Relaxed structures: P-62m TaN(11-20) on F-43m InP(100)

4 cells of TaN(11-20) on 6 of InP(100), with [0001] along [001]; the film is strained by +1.3% and −1.8% in the plane and +0.7% along its normal. The learned potential PET-MAD placed the film on the substrate, for up to three pairs of terminations. DFT then relaxed up to 6 Å on each side of the interface, with the rest of the substrate held and the rest of the film rigid, and the same atoms of each slab alone.

The interface (48 In, 60 N, 48 P and 60 Ta atoms), relaxed in r2SCAN+rVV10:
216
Lattice="4.162 4.162 0 -12.4861 12.4861 0 0 0 50.4" pbc="T T F"
P 0.004 6.188 7.136
P -4.158 10.35 7.136
P -8.32 14.512 7.136
In -1.606 6.25 8.959
In 1.602 6.253 8.969
In -5.768 10.412 8.959
In -2.56 10.415 8.969
In -9.93 14.574 8.959
In -6.722 14.577 8.969
P -2.086 4.17 10.37
P 2.081 4.167 10.367
P -6.248 8.332 10.37
P -2.081 8.329 10.367
P -10.41 12.494 10.37
P -6.243 12.491 10.367
In -0.003 0.025 11.866
In -0.002 4.137 11.861
In -4.165 4.187 11.866
In -8.328 8.349 11.866
In -4.164 8.3 11.861
In -8.326 12.461 11.861
P 0 2.081 13.33
P -4.162 6.243 13.33
P 0 6.243 13.33
P -8.324 10.405 13.33
P -4.162 10.405 13.33
P -8.324 14.567 13.33
In -2.081 2.081 14.801
In 2.081 2.081 14.801
In -6.243 6.243 14.801
In -2.081 6.243 14.801
In -10.405 10.405 14.801
In -6.243 10.405 14.801
P -2.081 4.162 16.273
P 2.081 4.162 16.273
P -6.243 8.324 16.273
P -2.081 8.324 16.273
P -10.405 12.486 16.273
P -6.243 12.486 16.273
In 0 0 17.744
In -4.162 4.162 17.744
In 0 4.162 17.744
In -8.324 8.324 17.744
In -4.162 8.324 17.744
In -8.324 12.486 17.744
P 0 2.081 19.216
P -4.162 6.243 19.216
P 0 6.243 19.216
P -8.324 10.405 19.216
P -4.162 10.405 19.216
P -8.324 14.567 19.216
In -2.081 2.081 20.688
In 2.081 2.081 20.688
In -6.243 6.243 20.688
In -2.081 6.243 20.688
In -10.405 10.405 20.688
In -6.243 10.405 20.688
P -2.081 4.162 22.159
P 2.081 4.162 22.159
P -6.243 8.324 22.159
P -2.081 8.324 22.159
P -10.405 12.486 22.159
P -6.243 12.486 22.159
In 0 0 23.63
In -4.162 4.162 23.63
In 0 4.162 23.63
In -8.324 8.324 23.63
In -4.162 8.324 23.63
In -8.324 12.486 23.63
P 0 2.081 25.102
P -4.162 6.243 25.102
P 0 6.243 25.102
P -8.324 10.405 25.102
P -4.162 10.405 25.102
P -8.324 14.567 25.102
In -2.051 2.132 26.538
In -6.207 6.239 26.552
In -2.127 6.249 26.604
In -6.264 10.452 26.635
In -10.408 14.502 26.595
In -6.242 14.528 26.579
P 2.028 4.17 27.937
P -6.286 8.29 28.018
P -2.138 8.364 28.036
P -2.096 4.144 28.062
P -10.499 12.404 28.142
P -6.251 12.57 28.174
In -0.012 4.991 29.358
In -0.193 0.263 29.477
In -0.084 7.863 29.46
In -4.269 8.77 29.54
In -4.127 11.657 29.515
In -8.405 12.2 29.51
P 0.216 2.594 30.335
P -3.808 6.279 30.517
P -7.346 10.025 30.461
N 1.271 2.364 31.683
N 3.329 4.352 31.697
N -2.551 6.045 31.706
N -0.428 8.145 31.712
N -8.806 12.471 31.69
N -6.757 14.494 31.737
N -5.023 8.691 31.802
N -2.901 10.701 31.794
N -6.945 10.522 32.098
N 1.408 6.296 32.217
N -4.896 12.52 32.182
N -0.654 4.26 32.277
Ta -1.605 9.497 32.65
Ta -9.054 10.528 32.627
Ta -0.646 2.142 32.701
Ta 1.46 4.255 32.709
Ta -0.684 6.316 32.695
Ta -3.798 7.393 32.724
Ta -6.876 8.387 32.672
Ta -4.751 10.489 32.727
Ta -6.914 12.663 32.685
Ta -10.027 13.609 32.716
Ta -7.932 15.685 32.736
Ta -2.741 4.189 32.752
N 0.593 3.012 34.298
N 2.647 5.07 34.301
N -1.906 5.487 34.314
N 0.171 7.554 34.31
N -5.694 9.287 34.305
N -3.59 11.369 34.321
N -8.132 11.73 34.26
N -6.045 13.82 34.289
N -1.697 9.469 34.718
N -3.789 7.389 34.768
N -10.015 13.617 34.761
N -7.942 15.689 34.781
Ta 0.379 1.125 35.313
Ta 2.461 3.204 35.326
Ta -0.657 4.245 35.315
Ta -3.787 5.303 35.312
Ta 1.418 6.324 35.325
Ta -5.871 7.385 35.316
Ta -1.708 7.385 35.311
Ta -3.789 9.467 35.325
Ta -6.91 10.515 35.326
Ta -10.012 11.535 35.309
Ta -4.827 12.59 35.328
Ta -7.933 13.617 35.321
N 1.243 2.338 36.886
N 3.324 4.419 36.886
N -2.564 6.176 36.886
N -0.483 8.257 36.886
N -5 8.581 36.886
N -2.919 10.662 36.886
N -8.807 12.419 36.886
N -6.726 14.5 36.886
N -0.66 4.256 37.369
N 1.421 6.337 37.369
N -6.904 10.499 37.369
N -4.822 12.58 37.369
Ta -0.657 2.171 37.922
Ta -2.745 4.26 37.923
Ta 1.424 4.253 37.922
Ta -0.664 6.341 37.923
Ta -3.781 7.38 37.947
Ta -6.9 8.415 37.922
Ta -1.7 9.461 37.947
Ta -8.988 10.503 37.923
Ta -4.819 10.495 37.922
Ta -6.907 12.584 37.923
Ta -10.024 13.623 37.947
Ta -7.943 15.704 37.947
N 0.522 3.075 39.541
N 2.603 5.156 39.541
N -1.846 5.441 39.538
N 0.235 7.522 39.538
N -5.721 9.318 39.541
N -3.64 11.399 39.541
N -8.089 11.684 39.538
N -6.008 13.765 39.538
N -3.785 7.381 39.941
N -1.704 9.462 39.941
N -10.028 13.624 39.941
N -7.947 15.705 39.941
Ta 0.381 1.134 40.501
Ta 2.462 3.215 40.501
Ta -3.787 5.301 40.496
Ta -5.862 7.378 40.501
Ta -1.706 7.382 40.496
Ta -3.781 9.459 40.501
Ta -10.029 11.544 40.496
Ta -7.948 13.625 40.496
Ta -0.664 4.261 40.677
Ta 1.417 6.342 40.677
Ta -6.907 10.504 40.677
Ta -4.826 12.585 40.677
N 1.355 2.239 42.103
N 3.436 4.32 42.103
N -2.675 6.271 42.089
N -0.595 8.352 42.089
N -4.888 8.482 42.103
N -2.807 10.563 42.103
N -8.919 12.514 42.089
N -6.838 14.595 42.089
Ta -0.641 2.157 42.968
Ta 1.44 4.239 42.968
Ta -2.756 4.27 42.958
N -0.652 4.251 43.045
N 1.429 6.332 43.045
Ta -0.675 6.351 42.958
Ta -6.884 8.4 42.968
Ta -8.999 10.513 42.958
N -6.895 10.494 43.045
Ta -4.803 10.482 42.968
Ta -6.918 12.594 42.958
N -4.814 12.575 43.045
Ta -3.774 7.37 43.324
Ta -1.693 9.451 43.324
Ta -10.017 13.613 43.324
Ta -7.936 15.694 43.324

The strained slab of P-62m TaN(11-20) alone (60 N and 60 Ta atoms), relaxed in r2SCAN+rVV10:
120
Lattice="4.162 4.162 0 -12.4861 12.4861 0 0 0 25.6" pbc="T T F"
N 1.276 2.357 7.053
N 3.357 4.438 7.053
N -2.549 6.186 7.054
N -0.468 8.267 7.054
N -4.967 8.601 7.053
N -2.886 10.682 7.053
N -8.791 12.428 7.053
N -6.71 14.509 7.054
N -0.636 4.271 7.446
N 1.445 6.352 7.446
N -6.879 10.515 7.448
N -4.798 12.596 7.448
Ta -0.607 2.16 7.897
Ta 1.474 4.241 7.897
Ta -2.745 4.303 7.897
Ta -0.664 6.384 7.897
Ta -6.85 8.402 7.898
Ta -8.989 10.546 7.898
Ta -4.769 10.484 7.898
Ta -6.907 12.627 7.898
Ta -3.758 7.393 7.969
Ta -1.677 9.474 7.969
Ta -10.001 13.636 7.969
Ta -7.92 15.717 7.969
N 0.585 3.046 9.568
N 2.666 5.127 9.567
N -1.858 5.497 9.568
N 0.223 7.578 9.568
N -5.657 9.288 9.568
N -3.577 11.369 9.569
N -8.102 11.74 9.569
N -6.021 13.821 9.569
N -3.758 7.392 10.026
N -1.677 9.473 10.026
N -10.001 13.636 10.026
N -7.92 15.717 10.026
Ta 0.396 1.151 10.582
Ta 2.477 3.232 10.582
Ta -0.637 4.271 10.586
Ta -3.75 5.31 10.582
Ta 1.444 6.352 10.586
Ta -5.847 7.394 10.582
Ta -1.669 7.391 10.582
Ta -3.766 9.475 10.582
Ta -6.88 10.514 10.586
Ta -9.993 11.553 10.582
Ta -4.799 12.595 10.586
Ta -7.913 13.634 10.582
N 1.267 2.352 12.155
N 3.348 4.433 12.155
N -2.54 6.19 12.154
N -0.459 8.271 12.154
N -4.976 8.595 12.155
N -2.895 10.676 12.155
N -8.783 12.433 12.154
N -6.702 14.514 12.154
N -0.636 4.27 12.637
N 1.445 6.351 12.637
N -6.88 10.513 12.637
N -4.798 12.594 12.637
Ta -0.633 2.186 13.19
Ta -2.721 4.275 13.191
Ta 1.448 4.267 13.19
Ta -0.64 6.356 13.191
Ta -3.757 7.394 13.216
Ta -6.876 8.429 13.19
Ta -1.676 9.475 13.216
Ta -8.964 10.518 13.191
Ta -4.795 10.51 13.19
Ta -6.883 12.599 13.191
Ta -10 13.637 13.216
Ta -7.919 15.718 13.216
N 0.546 3.089 14.809
N 2.627 5.17 14.809
N -1.822 5.455 14.806
N 0.259 7.536 14.806
N -5.697 9.332 14.809
N -3.616 11.413 14.809
N -8.065 11.698 14.806
N -5.984 13.779 14.806
N -3.761 7.395 15.21
N -1.68 9.476 15.21
N -10.004 13.638 15.21
N -7.923 15.719 15.21
Ta 0.405 1.149 15.769
Ta 2.486 3.23 15.769
Ta -3.763 5.315 15.765
Ta -5.838 7.392 15.769
Ta -1.681 7.396 15.765
Ta -3.757 9.473 15.769
Ta -10.005 11.558 15.765
Ta -7.925 13.639 15.765
Ta -0.64 4.275 15.945
Ta 1.441 6.356 15.945
Ta -6.883 10.518 15.945
Ta -4.802 12.599 15.945
N 1.379 2.253 17.371
N 3.46 4.334 17.371
N -2.652 6.285 17.357
N -0.571 8.366 17.357
N -4.864 8.496 17.371
N -2.783 10.577 17.371
N -8.895 12.528 17.357
N -6.814 14.609 17.357
Ta -0.617 2.172 18.236
Ta -2.732 4.284 18.227
Ta 1.464 4.253 18.236
Ta -0.651 6.365 18.227
Ta -6.86 8.415 18.236
Ta -8.975 10.527 18.227
Ta -4.779 10.496 18.236
Ta -6.894 12.608 18.227
N -0.628 4.265 18.313
N 1.453 6.346 18.313
N -6.871 10.508 18.313
N -4.79 12.589 18.313
Ta -3.75 7.385 18.592
Ta -1.669 9.466 18.592
Ta -9.993 13.628 18.592
Ta -7.912 15.709 18.592

The interface (48 In, 60 N, 48 P and 60 Ta atoms), relaxed in r2SCAN+rVV10:
216
Lattice="4.162 4.162 0 -12.4861 12.4861 0 0 0 50.4" pbc="T T F"
In -0.001 0.005 7.568
In -4.163 4.167 7.568
In -8.325 8.329 7.568
P 0.001 2.387 7.775
P 0.001 5.946 7.773
P -4.161 6.549 7.775
P -4.161 10.108 7.773
P -8.323 10.711 7.775
P -8.323 14.27 7.773
In 2.082 2.08 9.328
In -2.08 6.242 9.328
In 2.078 6.243 9.329
In -6.242 10.404 9.328
In -2.084 10.405 9.329
In -6.247 14.567 9.329
P -2.088 4.161 10.816
P 2.088 4.16 10.817
P -6.25 8.323 10.816
P -2.074 8.322 10.817
P -10.412 12.485 10.816
P -6.236 12.485 10.817
In 0 0 12.28
In -4.162 4.162 12.28
In 0 4.162 12.28
In -8.324 8.324 12.28
In -4.162 8.324 12.28
In -8.324 12.486 12.28
P 0 2.081 13.751
P -4.162 6.243 13.751
P 0 6.243 13.751
P -8.324 10.405 13.751
P -4.162 10.405 13.751
P -8.324 14.567 13.751
In -2.081 2.081 15.223
In 2.081 2.081 15.223
In -6.243 6.243 15.223
In -2.081 6.243 15.223
In -10.405 10.405 15.223
In -6.243 10.405 15.223
P -2.081 4.162 16.694
P 2.081 4.162 16.694
P -6.243 8.324 16.694
P -2.081 8.324 16.694
P -10.405 12.486 16.694
P -6.243 12.486 16.694
In 0 0 18.166
In -4.162 4.162 18.166
In 0 4.162 18.166
In -8.324 8.324 18.166
In -4.162 8.324 18.166
In -8.324 12.486 18.166
P 0 2.081 19.637
P -4.162 6.243 19.637
P 0 6.243 19.637
P -8.324 10.405 19.637
P -4.162 10.405 19.637
P -8.324 14.567 19.637
In -2.081 2.081 21.109
In 2.081 2.081 21.109
In -6.243 6.243 21.109
In -2.081 6.243 21.109
In -10.405 10.405 21.109
In -6.243 10.405 21.109
P -2.081 4.162 22.58
P 2.081 4.162 22.58
P -6.243 8.324 22.58
P -2.081 8.324 22.58
P -10.405 12.486 22.58
P -6.243 12.486 22.58
In 0 0 24.052
In -4.162 4.162 24.052
In 0 4.162 24.052
In -8.324 8.324 24.052
In -4.162 8.324 24.052
In -8.324 12.486 24.052
P 0.002 2.09 25.509
P 0 6.235 25.509
P -4.143 6.253 25.521
P -8.34 10.417 25.486
P -4.146 10.393 25.486
P -8.343 14.558 25.521
In -6.243 10.407 26.948
In -2.08 2.084 27.006
In 2.062 2.077 27.047
In -6.239 6.269 27.005
In -2.062 6.251 27.045
In -6.247 14.544 27.005
P -2.339 4.147 28.524
P 2.341 4.184 28.524
P -6.57 8.364 28.471
P -1.818 8.358 28.519
P -5.915 12.449 28.471
P -10.668 12.456 28.519
In -4.201 8.393 29.068
In -8.284 12.423 29.069
In 0.001 4.168 29.244
N 1.919 2.243 31.335
N -1.913 6.102 31.336
N -4.323 8.506 31.28
N -10.201 10.237 31.316
N -2.278 10.594 31.316
N -8.157 12.325 31.281
N -0.145 0.19 31.361
N 0.151 8.156 31.362
N 0.003 4.173 31.57
N -2.078 2.092 31.706
N -6.24 10.416 31.702
N -8.321 8.335 31.764
Ta 0.028 2.042 32.195
Ta 2.143 4.149 32.155
Ta -2.136 4.197 32.156
Ta -5.222 5.226 32.244
Ta -0.021 6.304 32.194
Ta -6.242 8.307 32.173
Ta -8.349 10.423 32.205
Ta -4.13 10.408 32.203
Ta -11.42 11.444 32.243
Ta -6.238 12.525 32.173
Ta -3.109 7.291 32.262
Ta -9.371 13.541 32.262
N -0.864 0.868 33.84
N 1.219 2.965 33.822
N -3.292 3.315 33.84
N -1.212 5.381 33.822
N -7.092 7.107 33.843
N -5.013 9.177 33.823
N -9.55 9.562 33.843
N -7.467 11.654 33.823
N -5.197 5.21 34.298
N -3.112 7.287 34.306
N -11.444 11.46 34.297
N -9.368 13.545 34.306
Ta 1.028 1.059 34.85
Ta 3.111 3.143 34.846
Ta -3.105 5.202 34.846
Ta -5.204 7.292 34.847
Ta -6.24 10.415 34.848
Ta -7.275 13.54 34.848
Ta -2.078 2.091 34.86
Ta 0.003 4.172 34.862
Ta -1.022 7.286 34.85
Ta -8.321 8.335 34.858
Ta -3.123 9.374 34.851
Ta -9.357 11.458 34.851
N 1.907 2.254 36.422
N -3.982 4.011 36.422
N 3.988 4.335 36.422
N -1.901 6.092 36.422
N -4.336 8.497 36.422
N -10.225 10.254 36.422
N -2.255 10.578 36.422
N -8.144 12.335 36.422
N -2.078 2.091 36.904
N 0.003 4.172 36.904
N -8.321 8.334 36.904
N -6.24 10.415 36.904
Ta 0.007 2.088 37.458
Ta -2.081 4.176 37.459
Ta 2.088 4.169 37.458
Ta -5.199 5.215 37.483
Ta -0.001 6.258 37.459
Ta -3.117 7.296 37.483
Ta -6.236 8.331 37.458
Ta -8.325 10.419 37.459
Ta -4.155 10.412 37.458
Ta -11.441 11.458 37.483
Ta -6.244 12.501 37.459
Ta -9.361 13.539 37.483
N -0.895 0.91 39.077
N 1.186 2.991 39.077
N -3.263 3.276 39.074
N -1.182 5.357 39.074
N -7.138 7.153 39.077
N -5.057 9.234 39.077
N -9.506 9.519 39.074
N -7.425 11.6 39.074
N -5.203 5.216 39.477
N -3.122 7.297 39.477
N -11.446 11.459 39.477
N -9.365 13.54 39.477
Ta 1.045 1.051 40.037
Ta 3.126 3.132 40.037
Ta -3.123 5.217 40.032
Ta -5.198 7.294 40.037
Ta -1.042 7.298 40.032
Ta -3.117 9.375 40.037
Ta -9.366 11.46 40.032
Ta -7.285 13.541 40.032
Ta -2.081 2.096 40.213
Ta 0 4.177 40.213
Ta -8.324 8.339 40.213
Ta -6.243 10.42 40.213
N -0.062 0.074 41.638
N 2.019 2.155 41.638
N -4.093 4.106 41.624
N -2.012 6.187 41.624
N -6.305 6.317 41.638
N -4.224 8.398 41.638
N -10.336 10.349 41.624
N -8.255 12.43 41.624
Ta 0.022 2.074 42.504
Ta -2.092 4.186 42.494
Ta 2.103 4.155 42.504
Ta -0.011 6.267 42.494
Ta -6.221 8.317 42.504
Ta -8.335 10.429 42.494
Ta -4.14 10.398 42.504
Ta -6.254 12.51 42.494
N -2.069 2.086 42.58
N 0.012 4.167 42.58
N -8.312 8.329 42.58
N -6.231 10.41 42.58
Ta -5.192 5.205 42.859
Ta -3.111 7.287 42.859
Ta -11.435 11.448 42.859
Ta -9.354 13.529 42.859
